Relaxed structures from a DFT study of an O vacancy near the interface of HfO2/SiO2 on Si(110)

They can include metastable forms and reference structures, such as a clean host or a free molecule. Learned potentials proposed many of the starting structures, and made any amorphous part.

A periodic cell (H8Hf68O259Si244, charge +1, net moment 1 μB), relaxed in HSE06:
579
Lattice="10.8885 11.549 0 -10.8885 11.549 0 -0.6497 0.8591 35.8661" pbc="T T T"
Si 2.388 5.868 0.187
Si 2.396 17.424 0.214
Si -2.881 6.022 0.283
Si 1.173 7.928 0.322
Si -4.188 7.996 0.277
Si 6.696 7.996 0.286
Si -8.353 9.891 0.283
Si 2.528 9.896 0.284
Si -2.875 17.578 0.287
Si -2.991 10.055 0.354
Si 7.886 10.055 0.379
Si -4.125 15.534 0.36
Si 6.75 15.531 0.359
Si 1.182 19.482 0.362
Si -4.39 11.948 0.539
Si 6.483 11.95 0.539
Si -2.786 13.62 0.541
Si -8.302 13.704 0.485
Si 2.572 13.704 0.504
Si 1.103 3.956 0.558
Si -9.663 11.798 0.59
Si 1.212 11.799 0.591
Si 8.089 13.619 0.555
Si 1.102 15.513 0.57
Si 3.92 5.976 2.091
Si 3.926 17.528 2.106
Si -5.586 7.923 2.2
Si 5.292 7.921 2.201
Si -6.997 9.816 2.239
Si 3.88 9.813 2.244
Si -1.557 5.996 2.273
Si -0.172 7.933 2.285
Si -1.569 9.866 2.28
Si -5.538 15.636 2.28
Si 5.347 15.633 2.285
Si -1.558 17.547 2.281
Si -0.175 19.484 2.308
Si -1.57 21.417 2.296
Si -1.466 2.12 2.449
Si -5.71 11.773 2.414
Si 5.168 11.771 2.416
Si -6.956 13.745 2.389
Si -1.464 13.67 2.443
Si 3.925 13.745 2.4
Si -0.142 0.192 2.468
Si -0.204 4.072 2.459
Si -0.147 11.74 2.469
Si -0.205 15.625 2.468
Si 2.584 5.999 4.118
Si 2.586 17.55 4.128
Si -2.883 6.009 4.211
Si -4.273 7.904 4.172
Si 1.182 7.902 4.21
Si 6.61 7.905 4.172
Si -8.326 9.809 4.204
Si -2.901 9.819 4.219
Si 2.557 9.806 4.209
Si 7.983 9.821 4.229
Si -4.236 15.637 4.234
Si 6.655 15.636 4.235
Si -2.888 17.559 4.214
Si 1.186 19.454 4.223
Si 1.202 4.102 4.314
Si -9.646 11.748 4.31
Si -4.251 11.747 4.252
Si 1.24 11.748 4.309
Si 6.633 11.747 4.252
Si -8.352 13.721 4.273
Si -2.916 13.685 4.274
Si 2.532 13.722 4.282
Si 7.972 13.683 4.281
Si 1.202 15.654 4.321
Si -1.53 5.996 6.139
Si 3.908 5.988 6.095
Si -5.613 7.9 6.101
Si -0.153 7.902 6.15
Si 5.272 7.899 6.102
Si -6.956 9.823 6.127
Si -1.531 9.819 6.145
Si 3.93 9.822 6.131
Si -5.611 15.622 6.137
Si 5.28 15.623 6.138
Si -1.533 17.546 6.14
Si 3.911 17.538 6.101
Si -1.525 2.138 6.188
Si -0.17 4.076 6.224
Si -5.614 11.757 6.152
Si -0.173 11.752 6.162
Si 5.271 11.758 6.153
Si 10.716 11.751 6.164
Si -6.958 13.694 6.159
Si -1.524 13.689 6.183
Si 3.93 13.696 6.163
Si -0.171 15.627 6.228
Si -0.154 19.452 6.157
Si -1.533 21.369 6.152
Si -2.901 5.989 8.04
Si -4.278 7.895 8.027
Si 6.608 7.895 8.027
Si -9.663 11.749 8.028
Si 1.227 11.751 8.026
Si -2.906 17.537 8.039
Si 1.209 4.056 8.139
Si 2.574 5.97 8.063
Si 1.228 7.91 8.057
Si -8.308 9.829 8.059
Si -2.916 9.815 8.06
Si 2.581 9.83 8.065
Si 7.97 9.816 8.065
Si -4.258 11.759 8.066
Si 6.629 11.76 8.066
Si -8.318 13.686 8.075
Si -2.892 13.685 8.104
Si 2.571 13.689 8.077
Si 7.996 13.686 8.109
Si -4.255 15.605 8.059
Si 1.208 15.607 8.143
Si 6.636 15.608 8.06
Si 2.576 17.521 8.068
Si 1.227 19.459 8.06
Si -1.471 5.999 9.899
Si -5.64 7.888 9.947
Si 5.245 7.886 9.944
Si -0.19 11.732 9.86
Si -1.477 17.547 9.897
Si -0.195 23.282 9.862
Si -1.485 2.127 10.011
Si 3.915 5.932 10.023
Si -0.138 7.92 9.961
Si -6.977 9.827 10.016
Si -1.534 9.82 9.964
Si 3.915 9.828 10.023
Si -5.622 11.755 9.977
Si 5.266 11.759 9.977
Si -6.997 13.686 10.021
Si -1.483 13.675 10.004
Si 3.894 13.692 10.021
Si -5.585 15.577 10
Si 5.309 15.581 10.001
Si 3.917 17.484 10.027
Si -0.145 19.468 9.957
Si -1.539 21.37 9.971
Si -0.161 4.073 10.067
Si -0.163 15.624 10.069
Si -9.768 11.733 11.742
Si 1.137 11.727 11.733
Si -2.794 5.996 11.789
Si -4.177 7.876 11.766
Si 6.7 7.877 11.766
Si 6.668 11.774 11.85
Si 2.372 13.719 11.847
Si -4.036 15.568 11.795
Si 6.861 15.572 11.795
Si -2.809 17.544 11.781
Si 1.249 7.863 11.864
Si -8.379 9.839 11.936
Si -2.855 9.825 11.92
Si 8.022 9.825 11.925
Si -4.22 11.768 11.851
Si -8.516 13.715 11.853
Si 1.238 19.411 11.857
Si 2.545 5.935 11.974
Si 2.526 9.838 11.954
Si -2.781 13.605 11.961
Si 8.112 13.607 11.976
Si 2.544 17.488 11.977
Si 1.034 4.066 12.118
Si 1.034 15.619 12.12
Si -5.513 15.648 13.524
Si 5.376 15.652 13.515
Si -5.739 11.971 13.603
Si 5.152 11.981 13.602
Si -7.045 13.888 13.601
Si 3.841 13.893 13.591
Si -5.505 8.005 13.652
Si 5.379 7.999 13.661
Si -6.804 9.911 13.696
Si 4.099 9.917 13.727
Si -0.111 11.692 13.677
Si -0.099 19.319 13.748
Si -0.131 23.239 13.69
Si -1.6 5.985 13.792
Si 4.069 6.001 13.783
Si -0.073 7.773 13.766
Si -1.393 9.676 13.808
Si -1.617 17.528 13.781
Si 4.072 17.555 13.783
Si -1.415 21.225 13.819
Si -1.654 1.89 14.101
Si -0.431 3.986 14.14
Si -1.635 13.433 14.064
Si -0.444 15.533 14.132
O -9.651 11.802 14.659
O 1.244 11.828 14.661
H -2.586 6.199 14.888
O -4.55 8.341 14.946
O 6.346 8.319 14.95
H -5.034 12.184 14.869
H 5.863 12.226 14.858
H -2.596 17.739 14.883
O -7.589 14.331 15.129
O 3.3 14.337 15.12
O 0.827 7.799 15.177
O -2.131 9.312 15.246
O -5.255 15.516 15.195
O 5.64 15.514 15.184
O 0.799 19.333 15.156
O 3.505 5.479 15.276
O -7.088 9.669 15.311
O 3.515 17.031 15.277
O -2.144 20.863 15.263
O 3.856 9.691 15.355
O -2.593 12.984 15.355
O 8.247 13.01 15.38
O 0.276 4.235 15.644
O 0.214 15.766 15.658
Si -6.779 15.591 15.835
Si 4.118 15.59 15.826
Si -3.601 9.208 15.909
Si 7.269 9.208 15.919
O -4.007 10.769 16.119
O 6.852 10.769 16.111
Si -9.634 11.491 16.23
Si 1.266 11.516 16.231
O 0.432 10.141 16.394
O 0.408 21.673 16.395
Si 0.892 20.136 16.539
Si 0.923 8.609 16.558
Si -3.207 12.108 16.587
Si 7.619 12.121 16.602
Si -7.466 9.837 16.846
Si 3.448 9.883 16.88
O -8.198 11.284 16.929
O 2.706 11.324 16.925
O -10.357 12.682 16.982
O 0.542 12.694 17
O 2.391 20.163 17.14
Si -0.096 4.492 17.181
O 2.419 8.655 17.172
Si -0.157 16.017 17.196
O -3.671 8.447 17.32
O 7.176 8.461 17.337
O -1.446 5.38 17.354
O -6.847 15.493 17.427
O 4.062 15.479 17.418
O -1.516 16.887 17.386
O -4.262 12.992 17.462
O 6.537 12.955 17.503
O -2.046 11.628 17.616
O 8.792 11.653 17.621
O -0.037 8.005 17.681
O -0.079 19.529 17.653
O -0.459 3.153 18.005
O 1.093 5.222 18.012
O -6.359 9.797 18.024
O -0.48 14.68 18.038
O 1.033 16.765 18.003
O 4.523 9.883 18.093
Si 0.485 1.914 18.364
Si 0.496 13.461 18.39
O -3.8 5.848 18.642
Si -2.209 5.727 18.709
Si -2.267 17.276 18.735
O -3.856 17.407 18.675
Si -4.313 13.334 19.041
O -8.956 13.87 18.985
O 1.942 13.874 19.007
Hf -4.013 7.895 19.138
Si 6.525 13.338 19.082
O -1.883 7.301 19.166
Si -0.388 7.984 19.232
O -1.923 18.856 19.161
Hf -4.049 19.465 19.161
Si -0.418 19.519 19.205
O 7.326 14.694 19.327
Hf -7.231 15.242 19.335
Hf 3.66 15.262 19.323
O -3.541 14.69 19.374
Hf -1.722 11.114 19.469
Hf 9.121 11.117 19.464
O -0.092 0.992 19.601
Si 1.267 5.528 19.613
O -6.096 7.768 19.595
Si -6.663 9.334 19.566
Si 4.219 9.453 19.645
O -0.069 12.535 19.631
O -5.848 13.578 19.608
Si 1.233 17.065 19.601
O 4.769 7.882 19.673
O 5.023 13.6 19.735
O -3.109 9.573 19.832
O 7.703 9.613 19.843
O 2.817 17.086 19.832
O 2.848 5.566 19.887
O -3.611 12.12 19.911
O 7.262 12.144 19.944
O -0.525 20.956 19.943
O 0.599 6.963 19.993
O -0.476 9.419 19.972
O -8.163 9.573 20.033
O 0.571 18.509 19.973
O -1.864 4.955 20.089
O 2.73 9.777 20.122
O -1.924 16.545 20.141
O 0.606 4.353 20.495
O 0.546 15.918 20.505
O -5.868 16.304 20.489
O 5.033 16.307 20.505
O -5.621 9.974 20.628
Hf -3.873 4.528 20.707
O 5.218 10.108 20.734
Hf -3.913 16.065 20.75
O -4.165 6.691 21.017
Hf -9.262 12.978 20.998
Hf 1.636 13.022 21.062
O -7.823 14.426 21.128
O 3.017 14.501 21.128
O -4.234 18.249 21.05
Hf 4.462 6.587 21.419
O -7.704 11.847 21.356
Hf 4.518 18.166 21.417
Hf -3.947 10.64 21.513
O -1.846 11.245 21.516
O 9.03 11.261 21.503
Hf 6.911 10.749 21.561
O 3.199 12.025 21.754
Hf -6.234 13.362 21.77
Hf -0.767 4.647 21.928
Hf 4.62 13.653 21.947
O 3.1 7.955 22.023
Hf -8.409 9.939 22.017
O -10.16 11.163 21.953
O 0.746 11.195 21.992
Hf -0.801 16.251 21.952
O 3.11 19.474 22.031
O -1.335 7.427 22.108
Hf 2.513 9.999 22.123
O -4.536 14.552 22.079
O 6.425 14.597 22.058
O -1.35 18.914 22.114
Hf -0.888 9.413 22.232
Hf -0.907 20.93 22.18
O -2.788 4.99 22.518
O -3.12 20.705 22.521
O -3.072 9.178 22.622
O -5.143 11.851 22.556
O 5.688 12.018 22.613
O -2.876 16.534 22.602
O -1.387 2.857 22.687
O -1.398 14.409 22.663
Hf -3.15 7.091 22.806
O -9.827 13.621 22.8
O 1.066 13.677 22.844
O 3.419 17.112 22.799
Hf -3.176 18.658 22.817
O 3.439 5.606 22.921
O 0.964 8.781 22.944
O 0.932 20.285 22.868
O 0.516 5.555 23.02
O 0.543 17.08 23.023
O -5.269 7.431 23.091
Hf -0.697 0.85 23.215
O 5.589 7.3 23.21
Hf -0.678 12.391 23.241
Hf 1.778 6.988 23.447
O -7.117 13.398 23.544
Hf 1.799 18.526 23.451
O -7.144 10.068 23.663
O 3.842 10.062 23.735
Hf -3.263 14.345 23.668
O 3.792 14.415 23.724
Hf 7.637 14.467 23.738
O -1.125 21.99 23.831
O -1.055 10.471 23.901
O -2.59 12.492 23.902
O 8.291 12.529 23.916
O 5.993 16.281 24.431
Hf -6.055 11.793 24.537
Hf 4.027 16.381 24.525
Hf -6.02 8.581 24.57
Hf 4.938 8.604 24.61
O -4.665 10.182 24.642
O 6.355 10.177 24.581
Hf 5.042 11.746 24.583
O -2.511 6.641 24.735
Hf -8.858 13.714 24.672
Hf 1.964 13.834 24.748
O -4.81 13.448 24.774
O 6.093 13.473 24.787
Hf -6.828 16.923 24.816
O -2.612 18.428 24.82
O 3.318 18.69 24.844
O 3.297 7.348 24.85
O -10.682 12.634 25.006
O 0.254 12.69 25.014
O 2.636 4.033 25.064
O 3.201 12.308 25.302
O 2.097 15.823 25.254
O 0.769 6.711 25.435
Hf -2.645 10.541 25.383
Hf 8.342 10.59 25.37
O 0.644 18.378 25.39
O -7.863 12.14 25.47
O -3.108 15.245 25.485
O -2.913 3.553 25.636
O -5.229 18.419 25.916
Hf -3.777 5.482 25.998
O -5.017 7.142 25.972
O -1.307 9.1 25.964
O -0.991 20.922 26.034
Hf -1.091 7.255 26.085
Hf -3.655 17.076 26.104
Hf -1.072 19.032 26.157
O -1.923 11.985 26.435
O 8.813 12.07 26.522
O -6.436 9.277 26.558
O 4.692 9.281 26.603
O 5.428 11.831 26.649
O 3.913 16.972 26.627
O -5.66 11.933 26.655
Hf 6.52 13.904 26.742
Hf -4.653 13.966 26.722
Hf 1.766 17.229 26.779
O 3.617 5.66 26.853
O -9.346 13.628 26.916
O 1.647 13.613 26.895
O 7.448 9.684 26.964
Hf -0.07 12.112 27.048
O -3.557 9.94 27.084
Hf -11.017 12.075 27.059
Hf 1.583 6.001 27.211
O 4.448 14.115 27.188
O -6.598 14.186 27.329
O -4.856 15.954 27.278
O -2.332 6.197 27.353
Hf -6.458 7.372 27.409
Hf 3.316 12.37 27.437
O 6.256 15.836 27.392
O -2.302 17.755 27.367
Hf 4.484 7.487 27.548
O -9.209 10.877 27.507
O 1.742 10.871 27.453
Hf -7.704 12.372 27.504
O 0.064 4.706 27.627
O 0.163 16.276 27.602
O 2.406 19.096 27.621
O 2.516 7.801 27.832
Hf -5.229 10.25 27.872
O 0.04 7.344 27.955
Hf 5.953 10.277 27.966
O -0.191 19.039 28.025
Hf 1.091 20.624 28.314
Hf 1.076 9.176 28.402
Hf 4.439 15.741 28.418
O 2.493 16.096 28.439
O -0.482 1.758 28.5
O -0.561 10.498 28.477
O -4.003 13.421 28.461
O -0.421 13.375 28.452
Hf -6.608 15.852 28.496
O -0.569 22.004 28.511
O 6.777 13.333 28.59
Hf 0.972 3.05 28.699
O 2.351 4.656 28.676
Hf 1.062 14.624 28.716
O -5.578 8.535 28.892
Hf -1.254 5.629 29.037
O 5.487 8.587 28.98
O 4.353 11.456 29.006
Hf -1.071 17.285 29.032
O 4.906 17.638 28.974
O -6.61 11.48 29.055
O -5.954 17.696 29.072
O -8.334 13.413 29.347
O 2.64 13.372 29.271
O 7.904 11.309 29.521
O -2.905 11.42 29.583
O -2.623 16.262 29.732
O -2.742 4.616 29.824
Si -1.471 10.73 29.816
Si -1.509 22.195 29.813
Si -3.592 12.85 29.905
Si 7.261 12.747 29.993
O 1.682 20.524 30.126
O 0.064 4.32 30.157
O 1.617 9.098 30.225
O 0.217 15.93 30.157
O -1.807 9.276 30.334
O 4.668 14.84 30.327
O -6.264 14.936 30.336
O -1.912 20.754 30.317
O -1.214 6.846 30.569
Hf -5.559 7.239 30.596
Hf -6.824 12.749 30.627
Hf 4.096 12.68 30.607
O -2.55 13.829 30.627
Hf 5.357 7.263 30.71
O 8.321 13.725 30.689
O -1.131 18.379 30.673
O -0.55 11.557 30.84
O -4.879 12.605 30.836
O -0.668 23.044 30.881
O 6.016 12.455 30.962
O -3.715 7.592 31.056
Si -2.723 15.375 31.073
Si -2.772 3.716 31.164
Si -2.165 7.98 31.199
O -3.678 19.033 31.201
O -6.922 8.4 31.343
O 3.939 8.443 31.33
Si -2.135 19.483 31.263
Si 2.381 20.038 31.52
Si 2.359 8.523 31.565
O 0.356 2.3 31.662
Si -0.006 3.882 31.734
O 0.402 13.893 31.654
Si 0.046 15.478 31.729
Si 5.15 15.596 31.734
Si -5.722 15.652 31.74
O 4.832 17.149 31.66
O -6.104 17.196 31.753
O 1.773 7.058 31.92
O -4.12 15.536 31.855
O 1.792 18.592 31.938
O 6.735 15.399 31.966
O -7.615 11.807 32.15
O 3.267 11.766 32.125
Si -11.196 12.432 32.132
Si -0.26 12.474 32.123
O -1.506 15.7 32.111
O -1.548 4.087 32.174
O 1.071 4.664 32.645
O -1.891 8.368 32.739
O 1.09 16.226 32.7
O 2.035 21.054 32.708
O 2.042 9.49 32.802
O -6.457 14.677 32.83
O 4.355 14.685 32.834
O -1.834 19.97 32.771
O -1.629 12.693 32.943
O -10.086 11.727 33.04
O 9.231 12.67 32.974
Si -8.635 11.04 33.147
O 0.825 11.757 33.055
Si 1.257 6.197 33.181
Si 2.263 11.047 33.172
Si 1.279 17.764 33.216
O -0.217 6.623 33.647
O -0.189 18.201 33.694
Si -1.322 7.701 34.077
Si -1.299 19.279 34.11
O 2.238 6.409 34.47
Si -1.923 12.72 34.525
Si -6.531 14.629 34.465
Si 4.334 14.632 34.469
O 2.264 17.981 34.502
Si 8.962 12.711 34.556
O -8.192 11 34.712
O 2.715 11.042 34.734
O -2.497 6.93 34.869
O -2.71 11.354 34.918
O -8.073 14.637 34.943
O -2.49 18.502 34.873
H -5.74 8.829 34.953
O -0.623 8.838 34.988
H 5.151 8.831 34.956
O 8.182 11.345 34.955
O -5.846 13.264 35.013
O 5.035 13.269 35.009
O -2.727 14.063 34.955
O 8.163 14.056 34.981
O 2.8 14.636 34.966
O -5.768 15.979 34.957
O 5.108 15.979 34.957
O -0.617 20.411 35.034
O -0.479 1.252 35.224
O -0.488 12.804 35.221
H -0.486 4.643 35.282
H -0.487 16.203 35.294
